Hexagonal MgAl2P2 from first principles

MgAl2P2 was built from MgIn2P2 (P63/mmc; itself a constructed crystal) by replacing In by Al.

Structure relaxed by r2SCAN in the program VASP. Also run on that structure: the hybrid HSE06 (VASP). Relaxed separately: PBEsol (VASP) and the machine-learned potential PET-OMAD-S.

Computing times, on virtual CPUs of a shared Intel Xeon server
Method | k-points | One run
r2SCAN (VASP) | 10×10×2 | 1.9 min on 1 CPU
PBEsol (VASP) | 10×10×2 | 51 s on 1 CPU
MS1 (VASP) | 10×10×2 | 2 min on 1 CPU
r2SCAN+rVV10 (VASP) | 10×10×2 | 2.5 min on 2 CPUs
HSE06 (VASP) | 10×10×2 | 5.6 min on 8 CPUs
PET-OMAD-S | n/a | under 1 s on 1 CPU
One run is the wall time to compute the 10-atom cell from scratch, at fixed geometry with those k-points, plus any analysis of its bands, orbitals and charges, which differs between methods. HSE06 (VASP) takes its exact exchange from every second k-point along each axis.

The HSE06 k-mesh misses a band edge, which was reached by a step of 0.15 eV along the r2SCAN bands. The formation energy's elemental references include orthorhombic P.

The crystal is hexagonal (P63/mmc). Its primitive cell in extended XYZ format, in Å:
10
Lattice="3.7219 0 0 -1.8609 3.2232 0 0 0 16.1792" pbc="T T T"
Mg 0 0 0
Mg 0 0 8.09
P 0 2.149 9.772
P 1.861 1.074 6.407
P 1.861 1.074 1.683
P 0 2.149 14.496
Al 0 2.149 2.749
Al 1.861 1.074 13.43
Al 1.861 1.074 10.839
Al 0 2.149 5.34

Mg has 6 P at 2.73 Å.

At 0 K, PBEsol finds no imaginary vibration at the zone centre.

Property | r2SCAN | HSE06 | PBEsol | PET-OMAD-S
Band gap (eV) | 0.02 | 0.27 | 0.00 | n/a
Formation energy (eV/atom) | −0.565 | n/a | −0.453 | −0.443
Volume per atom (Å³) | 19.41 | n/a | 19.27 | 19.34
Bulk modulus (GPa) | 78 | n/a | 75 | 71
Shear modulus (GPa) | 50 | n/a | 45 | 39
Debye temperature from elasticity (K) | 561 | n/a | 534 | 495
Highest TO phonon at Γ (cm⁻¹) | n/a | n/a | 449 | 434